Relaxed surfaces of CaCrO4 (I41/amd)

Miller indices refer to the conventional cell with roughly a = 7.2 Å, c = 6.3 Å. A slab's termination, or an adsorbate's site, needn't be the most stable one. Unless it was free, the lattice is the bulk crystal's, which may come from another functional.

A (100) slab (6 Ca, 6 Cr and 24 O atoms), relaxed in r2SCAN:
36
Lattice="6.2543 0 0 0 7.2299 0 0 0 24.8494" pbc="T T F"
O 0.221 1.807 7.535
O 6.034 5.422 7.535
O 4.42 0.508 8.72
O 4.42 3.107 8.72
O 1.834 4.123 8.72
O 1.834 6.722 8.72
Cr 5.442 1.807 8.767
Cr 0.812 5.422 8.767
Ca 2.283 1.807 8.88
Ca 3.971 5.422 8.88
O 0.157 1.807 10.107
O 6.097 5.422 10.107
O 2.891 1.807 11.128
O 3.363 5.422 11.128
O 4.889 0.507 12.425
Ca 0.751 1.807 12.425
Cr 3.895 1.807 12.425
O 4.889 3.108 12.425
O 1.365 4.121 12.425
Cr 2.36 5.422 12.425
Ca 5.503 5.422 12.425
O 1.365 6.723 12.425
O 2.891 1.807 13.722
O 3.363 5.422 13.722
O 0.157 1.807 14.742
O 6.097 5.422 14.742
Ca 2.283 1.807 15.969
Ca 3.971 5.422 15.969
O 4.42 0.508 16.13
Cr 5.442 1.807 16.083
O 4.42 3.107 16.13
O 1.834 4.123 16.13
Cr 0.812 5.422 16.083
O 1.834 6.722 16.13
O 0.221 1.807 17.314
O 6.034 5.422 17.314

A (101) slab (6 Ca, 6 Cr and 24 O atoms), relaxed in r2SCAN:
36
Lattice="5.9929 0 0 -1.6318 5.7664 0 0 0 28.0277" pbc="T T F"
Ca 1.508 1.125 7.845
O 3.198 2.706 7.811
O -1.184 4.836 7.811
O 1.71 5.505 8.363
O -0.202 2.419 8.492
Cr 4.466 3.421 8.55
Cr 1.504 5.661 9.956
O 1.816 0.893 10.087
O 4.192 3.629 10.159
O 4.462 0.533 10.679
O 1.251 4.211 10.679
Ca 0.088 2.2 11.063
Ca 3.148 4.418 12.237
O 0.446 0.299 12.7
O 2.014 2.373 12.7
O 5 3.017 12.972
O 1.433 5.715 13.313
Cr 1.762 0.934 13.436
Cr 4.765 3.195 14.592
O 3.463 4.18 14.715
O 1.528 1.111 15.056
O 4.513 1.755 15.328
O 0.088 3.829 15.328
Ca 1.747 5.477 15.791
Ca 0.446 1.929 16.965
O 2.065 3.595 17.348
O 3.644 5.684 17.348
O 2.336 0.5 17.869
O 4.711 3.235 17.941
Cr 3.391 4.234 18.071
Cr 2.061 0.707 19.477
O 0.736 1.709 19.535
O 3.185 4.389 19.665
O 3.329 1.422 20.217
Ca 5.019 3.003 20.183
O 0.087 5.059 20.217

A (310) slab (10 Ca, 10 Cr and 40 O atoms), relaxed in r2SCAN:
60
Lattice="6.2543 0 0 -3.1271 11.4314 0 0 0 27.7744" pbc="T T F"
O 2.782 10.565 7.521
O 1.828 0.563 8.268
O 3.302 6.986 8.677
Cr -2.385 10.862 8.689
Ca 0.745 10.772 8.86
O -1.414 9.557 9.054
O 1.233 8.592 9.381
O 2.907 3.56 9.837
Cr 2.278 7.387 9.845
Ca -0.887 7.446 9.946
O 2.9 11.318 9.966
O 1.269 6.139 10.225
O -1.306 5.197 10.519
O 3.339 0.133 10.96
Cr 3.941 3.977 10.995
Ca 0.84 4.014 11.102
O 3.244 7.823 11.111
O 4.979 2.744 11.37
O 1.367 1.805 11.786
Ca 5.478 0.573 12.146
O -0.258 8.157 12.08
Cr 2.344 0.559 12.195
O 2.978 4.416 12.264
O -1.795 10.768 12.61
O 1.742 9.799 12.895
O 0.245 4.744 13.23
Cr 0.752 8.564 13.309
Ca 3.864 8.571 13.312
O 3.348 0.968 13.42
O 1.753 7.332 13.718
O 4.501 6.385 14.057
O -0.22 1.318 14.354
Ca 2.391 5.147 14.462
Cr -0.752 5.154 14.466
O -0.245 8.974 14.544
O 4.512 3.919 14.879
O 1.795 2.949 15.164
O 3.276 9.302 15.51
Cr 0.783 1.728 15.579
Ca 3.904 1.713 15.628
O 0.258 5.561 15.695
O 1.76 0.482 15.988
O 1.275 10.974 16.404
O 3.01 5.895 16.663
Ca -0.84 9.703 16.672
O -0.212 2.154 16.815
Cr 2.313 9.74 16.779
O 1.306 8.521 17.256
O -1.269 7.579 17.55
O 3.354 2.4 17.809
Ca 0.887 6.272 17.828
Cr 3.976 6.33 17.929
O 3.348 10.158 17.937
O -1.233 5.125 18.393
O 1.414 4.161 18.721
Ca -0.745 2.945 18.915
Cr 2.385 2.855 19.086
O 2.952 6.731 19.098
O 1.299 1.724 19.506
O 3.473 3.153 20.253

A (110) slab (6 Ca, 6 Cr and 24 O atoms), relaxed in r2SCAN:
36
Lattice="5.9929 0 0 -2.7293 5.3353 0 0 0 29.6389" pbc="T T F"
O -0.309 3.502 7.471
O 2.207 4.501 7.471
Cr 0.949 4.001 8.369
Ca -0.682 1.334 8.546
O 3.344 0.017 9.287
O 1.285 2.651 9.287
O 0.402 0 10.088
O 4.226 2.668 10.088
Ca 2.314 1.334 10.955
Cr -2.047 4.001 11.003
O 2.648 3.622 11.921
O -0.749 4.381 11.921
O 4.008 0.957 12.613
O 0.621 1.71 12.613
Cr -0.682 1.334 13.533
Ca 0.949 4.001 13.551
O 5.577 0.003 14.453
O -0.949 2.665 14.453
O 2.581 0.003 15.186
O 2.047 2.665 15.186
Cr 2.314 1.334 16.106
Ca -2.047 4.001 16.088
O 1.011 0.957 17.026
O 3.617 1.71 17.026
O -0.349 3.622 17.718
O 2.248 4.381 17.718
Cr 0.949 4.001 18.636
Ca -0.682 1.334 18.683
O 3.399 0 19.551
O 1.229 2.668 19.551
O 0.347 0.017 20.352
O 4.281 2.651 20.352
Ca 2.314 1.334 21.093
Cr -2.047 4.001 21.27
O 2.688 3.502 22.168
O -0.789 4.501 22.168
